Relaxed structures: Pm-3m BaZrO3(110) on F-43m ZnTe(110)

1 cell of BaZrO3(110) on 1 of ZnTe(110), with [001] along [1-10]; the film is strained by +2.6% and +2.6% in the plane and −1.5% along its normal. The learned potential PET-MAD placed the film on the substrate, for up to three pairs of terminations. DFT then relaxed up to 6 Å on each side of the interface, with the rest of the substrate held and the rest of the film rigid, and the same atoms of each slab alone.

The strained slab of Pm-3m BaZrO3(110) alone (7 Ba, 21 O and 7 Zr atoms), relaxed in r2SCAN+rVV10:
35
Lattice="4.303 0 0 0 6.0853 0 0 0 33.6" pbc="T T F"
O 4.292 1.095 7.012
Ba 2.14 2.368 7.967
O 2.14 5.275 8.065
Zr 4.291 5.614 8.107
O 4.291 3.638 9.294
O 4.291 0.613 9.735
O 2.14 2.351 10.947
Zr 4.291 2.398 10.943
Ba 2.14 5.431 11
O 4.291 0.843 12.418
O 4.291 3.886 12.418
Ba 2.139 2.365 13.879
O 2.139 5.407 13.879
Zr 4.291 5.407 13.879
O 4.291 0.843 15.339
O 4.291 3.886 15.339
O 2.139 2.365 16.799
Zr 4.291 2.365 16.799
Ba 2.139 5.407 16.799
O 4.291 0.843 18.26
O 4.291 3.886 18.26
Ba 2.139 2.365 19.72
O 2.139 5.407 19.72
Zr 4.291 5.407 19.72
O 4.291 0.843 21.181
O 4.291 3.886 21.181
Ba 2.142 5.414 22.603
O 2.14 2.361 22.654
Zr 4.292 2.397 22.659
O 4.295 0.612 23.868
O 4.29 3.646 24.303
Zr 4.293 5.622 25.501
Ba 2.138 2.373 25.63
O 2.141 5.276 25.552
O 4.291 1.113 26.589
